Relaxed crystal structures

SbSF (Pna21), relaxed in r2SCAN+rVV10:
{"group": "Pna2_1", "cell": {"a": 5.752, "b": 10.609, "c": 3.994}, "sites": [["Sb", "4a", 0.15, 0.1293, 0.3], ["S", "4a", 0.7524, 0.0389, 0.2095], ["F", "4a", -0.0149, 0.2324, 0.6563]]}

Sb3NF6 (R3), relaxed in r2SCAN+rVV10:
{"group": "R3", "cell": {"a": 12.201, "c": 4.29}, "sites": [["N", "3a", 0, 0, 0.5], ["Sb", "9b", 0.1896, 0.0866, 0.5063], ["F", "9b", 0.1881, 0.2455, 0.4933], ["F", "9b", 0.179, 0.1035, -0.0063]]}

Sb2F3 (R3), relaxed in r2SCAN+rVV10:
{"group": "R3", "cell": {"a": 13.519, "c": 4.348}, "sites": [["Sb", "3a", 0, 0, 0.67], ["Sb", "9b", 0.191, 0.049, 0.2803], ["F", "9b", 0.2136, 0.2011, 0.2315], ["F", "9b", 0.2967, 0.0964, 0.6347]]}

Sb10F29 (Cm), relaxed in r2SCAN+rVV10:
{"group": "Cm", "cell": {"a": 14.509, "b": 14.514, "c": 12.196, "beta": 106.33}, "sites": [["Sb", "2a", 0, 0, 0], ["Sb", "2a", 0.0693, 0, 0.4328], ["Sb", "2a", 0.1425, 0, 0.8512], ["Sb", "2a", 0.2687, 0, 0.2331], ["Sb", "2a", 0.3574, 0, 0.6315], ["Sb", "2a", 0.4673, 0, 0.031], ["Sb", "2a", 0.5695, 0, 0.4338], ["Sb", "2a", 0.6689, 0, 0.8279], ["Sb", "2a", 0.7806, 0, 0.2389], ["Sb", "2a", 0.8659, 0, 0.6283], ["Sb", "4b", 0.0714, 0.2494, 0.6352], ["Sb", "4b", 0.1777, 0.255, 0.0328], ["Sb", "4b", 0.2762, 0.2499, 0.4315], ["Sb", "4b", 0.3746, 0.2488, 0.83], ["Sb", "4b", 0.478, 0.2511, 0.2287], ["F", "2a", 0.1534, 0, 0.2907], ["F", "2a", 0.2388, 0, 0.6754], ["F", "2a", 0.3519, 0, 0.0901], ["F", "2a", 0.4561, 0, 0.4904], ["F", "2a", 0.5571, 0, 0.8927], ["F", "2a", 0.6606, 0, 0.279], ["F", "2a", 0.7464, 0, 0.681], ["F", "2a", 0.9516, 0, 0.4893], ["F", "4b", 0.0173, 0.2543, 0.8822], ["F", "4b", 0.0683, 0.0892, 0.7342], ["F", "4b", 0.0903, 0.155, 0.5272], ["F", "4b", 0.0929, 0.3351, 0.519], ["F", "4b", 0.0929, 0.4112, 0.7175], ["F", "4b", 0.1202, 0.2485, 0.2888], ["F", "4b", 0.1875, 0.1621, 0.9198], ["F", "4b", 0.193, 0.0883, 0.1192], ["F", "4b", 0.1953, 0.3388, 0.9135], ["F", "4b", 0.2131, 0.2455, 0.6947], ["F", "4b", 0.2216, 0.4133, 0.1134], ["F", "4b", 0.2898, 0.3418, 0.3155], ["F", "4b", 0.2924, 0.0893, 0.5103], ["F", "4b", 0.2933, 0.1641, 0.3132], ["F", "4b", 0.2937, 0.4122, 0.5126], ["F", "4b", 0.3194, 0.2462, 0.084], ["F", "4b", 0.3834, 0.3319, 0.7052], ["F", "4b", 0.3864, 0.1575, 0.7148], ["F", "4b", 0.3952, 0.0894, 0.9183], ["F", "4b", 0.4099, 0.41, 0.901], ["F", "4b", 0.4185, 0.2519, 0.4833], ["F", "4b", 0.4959, 0.4099, 0.3194], ["F", "4b", 0.4965, 0.3352, 0.1117], ["F", "4b", 0.4975, 0.1586, 0.1183], ["F", "4b", 0.4993, 0.0889, 0.3187]]}

Sb20S3F54 (P1), relaxed in r2SCAN+rVV10:
{"group": "P1", "cell": {"a": 10.397, "b": 10.243, "c": 12.405, "alpha": 102.88, "beta": 101.57, "gamma": 87.81}, "sites": [["Sb", "1a", 0.94, 0.933, 0.962], ["Sb", "1a", 0.8126, 0.8159, 0.2219], ["Sb", "1a", 0.5977, 0.612, 0.4339], ["Sb", "1a", 0.392, 0.4084, 0.6311], ["Sb", "1a", 0.1939, 0.2072, 0.8384], ["Sb", "1a", 0.4894, 0.5167, 0.0323], ["Sb", "1a", 0.297, 0.3019, 0.2253], ["Sb", "1a", 0.094, 0.1124, 0.4318], ["Sb", "1a", 0.8864, 0.9021, 0.6166], ["Sb", "1a", 0.6754, 0.6886, 0.821], ["Sb", "1a", 0.3344, 0.8448, 0.2345], ["Sb", "1a", 0.1373, 0.6476, 0.4276], ["Sb", "1a", 0.9354, 0.4557, 0.6347], ["Sb", "1a", 0.7439, 0.2442, 0.8384], ["Sb", "1a", 0.5527, 0.0574, 0.0281], ["Sb", "1a", 0.8268, 0.3614, 0.2221], ["Sb", "1a", 0.6405, 0.1487, 0.4215], ["Sb", "1a", 0.4342, 0.9557, 0.6364], ["Sb", "1a", 0.2337, 0.7796, 0.8452], ["Sb", "1a", 0.0415, 0.5565, 0.0346], ["S", "1a", 0.1767, 0.9711, 0.9908], ["S", "1a", 0.8737, 0.1681, 1.0051], ["S", "1a", 0.9829, 0.928, 0.1637], ["F", "1a", 0.7072, 0.7213, 0.3786], ["F", "1a", 0.5042, 0.5296, 0.5857], ["F", "1a", 0.2943, 0.3034, 0.7643], ["F", "1a", 0.5985, 0.6371, 0.9849], ["F", "1a", 0.4007, 0.4197, 0.1689], ["F", "1a", 0.2094, 0.207, 0.3652], ["F", "1a", -0.0046, 0.0336, 0.5812], ["F", "1a", 0.7819, 0.78, 0.7452], ["F", "1a", 0.9587, 0.785, 0.346], ["F", "1a", 0.7544, 0.5899, 0.5481], ["F", "1a", 0.5463, 0.3817, 0.7445], ["F", "1a", 0.3568, 0.2052, 0.95], ["F", "1a", 0.6427, 0.5007, 0.1511], ["F", "1a", 0.4563, 0.289, 0.3374], ["F", "1a", 0.2486, 0.1019, 0.5513], ["F", "1a", 0.0404, 0.89, 0.7366], ["F", "1a", 0.834, 0.6707, 0.9355], ["F", "1a", 0.7935, 0.9768, 0.3442], ["F", "1a", 0.576, 0.7766, 0.5483], ["F", "1a", 0.3639, 0.5583, 0.7529], ["F", "1a", 0.1777, 0.3842, 0.942], ["F", "1a", 0.4668, 0.677, 0.1522], ["F", "1a", 0.2715, 0.4625, 0.3397], ["F", "1a", 0.0718, 0.2901, 0.5305], ["F", "1a", 0.8475, 0.0471, 0.7428], ["F", "1a", 0.6765, 0.867, 0.9281], ["F", "1a", 0.211, 0.6925, 0.1954], ["F", "1a", 0.0033, 0.5056, 0.3745], ["F", "1a", 0.8126, 0.3099, 0.5585], ["F", "1a", 0.6025, 0.106, 0.8008], ["F", "1a", 0.4375, 0.8984, 0.9706], ["F", "1a", 0.676, 0.2363, 0.1807], ["F", "1a", 0.5036, 0.0085, 0.3642], ["F", "1a", 0.2946, 0.8233, 0.5702], ["F", "1a", 0.0751, 0.6669, 0.8226], ["F", "1a", 0.9067, 0.4233, 0.955], ["F", "1a", 0.4209, 0.7569, 0.354], ["F", "1a", 0.216, 0.5507, 0.5457], ["F", "1a", 0.0125, 0.3421, 0.74], ["F", "1a", 0.6438, 0.9629, 0.1425], ["F", "1a", 0.9182, 0.2353, 0.3099], ["F", "1a", 0.7118, 0.0461, 0.5375], ["F", "1a", 0.4976, 0.841, 0.7422], ["F", "1a", 0.3006, 0.6754, 0.9627], ["F", "1a", 0.1073, 0.4351, 0.1365], ["F", "1a", 0.2339, 0.9286, 0.3534], ["F", "1a", 0.0331, 0.7261, 0.5433], ["F", "1a", 0.8126, 0.5049, 0.7396], ["F", "1a", 0.6418, 0.3441, 0.9527], ["F", "1a", 0.4393, 0.1158, 0.1406], ["F", "1a", 0.7444, 0.4322, 0.3533], ["F", "1a", 0.5379, 0.2292, 0.5368], ["F", "1a", 0.3245, 0.029, 0.7518], ["F", "1a", 0.9257, 0.6089, 0.1462]]}

Sb16S3F42 (P1), relaxed in r2SCAN+rVV10:
{"group": "P1", "cell": {"a": 10.408, "b": 10.214, "c": 12.058, "alpha": 116.52, "beta": 115.76, "gamma": 87.36}, "sites": [["Sb", "1a", 0.926, 0.919, 0.953], ["Sb", "1a", 0.8971, 0.9114, 0.286], ["Sb", "1a", 0.7528, 0.7655, 0.5266], ["Sb", "1a", 0.1365, 0.1489, 0.7986], ["Sb", "1a", 0.5073, 0.5238, 0.0382], ["Sb", "1a", 0.3852, 0.3946, 0.2911], ["Sb", "1a", 0.2596, 0.2755, 0.5392], ["Sb", "1a", 0.6094, 0.6232, 0.7761], ["Sb", "1a", 0.4333, 0.9333, 0.2823], ["Sb", "1a", 0.3007, 0.8221, 0.5442], ["Sb", "1a", 0.6896, 0.1851, 0.7986], ["Sb", "1a", 0.5672, 0.0763, 0.0386], ["Sb", "1a", 0.9163, 0.4444, 0.2766], ["Sb", "1a", 0.8088, 0.3191, 0.5448], ["Sb", "1a", 0.1813, 0.7247, 0.8102], ["Sb", "1a", 0.057, 0.5763, 0.046], ["S", "1a", 0.1768, 0.9648, 0.9964], ["S", "1a", 0.8847, 0.1736, 0.005], ["S", "1a", 0.0372, 0.9932, 0.2039], ["F", "1a", 0.8545, 0.8866, 0.4929], ["F", "1a", 0.2036, 0.2108, 0.6996], ["F", "1a", 0.605, 0.6359, 0.9918], ["F", "1a", 0.4577, 0.4673, 0.1997], ["F", "1a", 0.3598, 0.3864, 0.4905], ["F", "1a", 0.6826, 0.68, 0.6761], ["F", "1a", 0.0934, 0.9246, 0.4361], ["F", "1a", 0.4522, 0.2977, 0.6889], ["F", "1a", 0.3431, 0.1796, 0.9291], ["F", "1a", 0.7007, 0.5457, 0.1902], ["F", "1a", 0.5889, 0.4166, 0.4207], ["F", "1a", 0.9441, 0.7903, 0.681], ["F", "1a", 0.8128, 0.6435, 0.9122], ["F", "1a", 0.923, 0.1237, 0.4292], ["F", "1a", 0.2579, 0.4694, 0.6815], ["F", "1a", 0.1626, 0.364, 0.9258], ["F", "1a", 0.5289, 0.722, 0.1961], ["F", "1a", 0.4072, 0.6054, 0.4196], ["F", "1a", 0.7565, 0.9517, 0.6865], ["F", "1a", 0.6501, 0.8408, 0.907], ["F", "1a", 0.2897, 0.784, 0.2486], ["F", "1a", 0.1429, 0.6563, 0.4492], ["F", "1a", 0.5362, 0.039, 0.7596], ["F", "1a", 0.4237, 0.8979, 0.9528], ["F", "1a", 0.7643, 0.3016, 0.242], ["F", "1a", 0.6585, 0.1438, 0.4355], ["F", "1a", 0.0229, 0.599, 0.7878], ["F", "1a", 0.898, 0.409, 0.9412], ["F", "1a", 0.5604, 0.9048, 0.444], ["F", "1a", 0.9154, 0.2412, 0.6761], ["F", "1a", 0.6874, 0.0062, 0.1725], ["F", "1a", 0.0544, 0.3662, 0.3955], ["F", "1a", 0.4037, 0.7364, 0.6695], ["F", "1a", 0.305, 0.6656, 0.9558], ["F", "1a", 0.1619, 0.4898, 0.1706], ["F", "1a", 0.3777, 0.0853, 0.4199], ["F", "1a", 0.7104, 0.4008, 0.6629], ["F", "1a", 0.6335, 0.3324, 0.9433], ["F", "1a", 0.4892, 0.1729, 0.1727], ["F", "1a", 0.8885, 0.5742, 0.442], ["F", "1a", 0.2278, 0.9266, 0.6833], ["F", "1a", 0.9754, 0.6653, 0.1783]]}

Sb20S3F54 (P1), relaxed in r2SCAN+rVV10:
{"group": "P1", "cell": {"a": 11.446, "b": 10.638, "c": 11.963, "alpha": 97.33, "beta": 100.12, "gamma": 61.05}, "sites": [["Sb", "1a", 0.947, 0.971, 0.05], ["Sb", "1a", 0.2775, 0.1237, 0.9223], ["Sb", "1a", 0.617, 0.1972, 0.8181], ["Sb", "1a", 0.8924, 0.3275, 0.7183], ["Sb", "1a", 0.1931, 0.4357, 0.6251], ["Sb", "1a", 0.488, 0.5229, 0.5147], ["Sb", "1a", 0.7864, 0.6125, 0.4216], ["Sb", "1a", 0.0859, 0.715, 0.3221], ["Sb", "1a", 0.3771, 0.8166, 0.2101], ["Sb", "1a", 0.6632, 0.9179, 0.1153], ["Sb", "1a", 0.8976, 0.4666, 0.0968], ["Sb", "1a", 0.2049, 0.5853, 0.9759], ["Sb", "1a", 0.5238, 0.6383, 0.8751], ["Sb", "1a", 0.8105, 0.7567, 0.7788], ["Sb", "1a", 0.0742, 0.8815, 0.6665], ["Sb", "1a", 0.3897, 0.9685, 0.5797], ["Sb", "1a", 0.6895, 0.0619, 0.4672], ["Sb", "1a", -0.0032, 0.1554, 0.3573], ["Sb", "1a", 0.3021, 0.2589, 0.283], ["Sb", "1a", 0.5938, 0.3604, 0.1771], ["S", "1a", 0.0021, 0.1567, 0.1503], ["S", "1a", 0.1655, 0.8384, 0.9805], ["S", "1a", 0.864, 0.0866, 0.8665], ["F", "1a", 0.4546, 0.0955, 1.0011], ["F", "1a", 0.0822, 0.1981, 0.776], ["F", "1a", 0.3748, 0.3711, 0.7039], ["F", "1a", 0.6813, 0.448, 0.566], ["F", "1a", 0.9782, 0.5511, 0.4693], ["F", "1a", 0.2691, 0.6712, 0.3896], ["F", "1a", 0.5573, 0.7593, 0.2923], ["F", "1a", 0.8508, 0.8347, 0.19], ["F", "1a", 0.2256, 0.3237, 0.9048], ["F", "1a", 0.6182, 0.3833, 0.8129], ["F", "1a", 0.9328, 0.4915, 0.7605], ["F", "1a", 0.1828, 0.6276, 0.6085], ["F", "1a", 0.4805, 0.7123, 0.5113], ["F", "1a", 0.767, 0.8098, 0.4271], ["F", "1a", 0.0629, 0.9103, 0.2962], ["F", "1a", 0.3582, 1.013, 0.2056], ["F", "1a", 0.6758, 0.0992, 0.1222], ["F", "1a", 0.3583, 0.0886, 0.7832], ["F", "1a", 0.6492, 0.1843, 0.6572], ["F", "1a", 0.955, 0.3237, 0.5761], ["F", "1a", 0.275, 0.3925, 0.4845], ["F", "1a", 0.5377, 0.5038, 0.3601], ["F", "1a", 0.828, 0.6118, 0.2659], ["F", "1a", 0.1537, 0.6836, 0.1753], ["F", "1a", 0.4625, 0.787, 0.074], ["F", "1a", 0.7195, 0.9022, 0.9632], ["F", "1a", 0.7311, 0.4611, 0.1044], ["F", "1a", 0.0181, 0.6335, 0.9879], ["F", "1a", 0.3736, 0.5986, 0.8767], ["F", "1a", 0.6693, 0.7097, 0.7976], ["F", "1a", 0.9207, 0.8429, 0.6537], ["F", "1a", 0.233, 0.9481, 0.6026], ["F", "1a", 0.5306, 0.0523, 0.4952], ["F", "1a", 0.8286, 0.1417, 0.3468], ["F", "1a", 0.1405, 0.268, 0.326], ["F", "1a", 0.4329, 0.3423, 0.1857], ["F", "1a", 0.7703, 0.6593, 0.0381], ["F", "1a", 0.3953, 0.843, 0.8543], ["F", "1a", 0.6617, 0.9474, 0.7321], ["F", "1a", 0.9423, 0.0858, 0.63], ["F", "1a", 0.2676, 0.1777, 0.5709], ["F", "1a", 0.5671, 0.2682, 0.438], ["F", "1a", 0.869, 0.3676, 0.3425], ["F", "1a", 0.1866, 0.471, 0.2743], ["F", "1a", 0.4624, 0.566, 0.1459], ["F", "1a", 0.8874, 0.3931, 0.9377], ["F", "1a", 0.1379, 0.5945, 0.8096], ["F", "1a", 0.4797, 0.6285, 0.7084], ["F", "1a", 0.7752, 0.6982, 0.6181], ["F", "1a", 0.0478, 0.8654, 0.5002], ["F", "1a", 0.3262, 0.967, 0.4162], ["F", "1a", 0.6226, 0.0407, 0.3047], ["F", "1a", 0.2232, 0.2675, 0.1226], ["F", "1a", 0.5608, 0.3395, 1.0104]]}
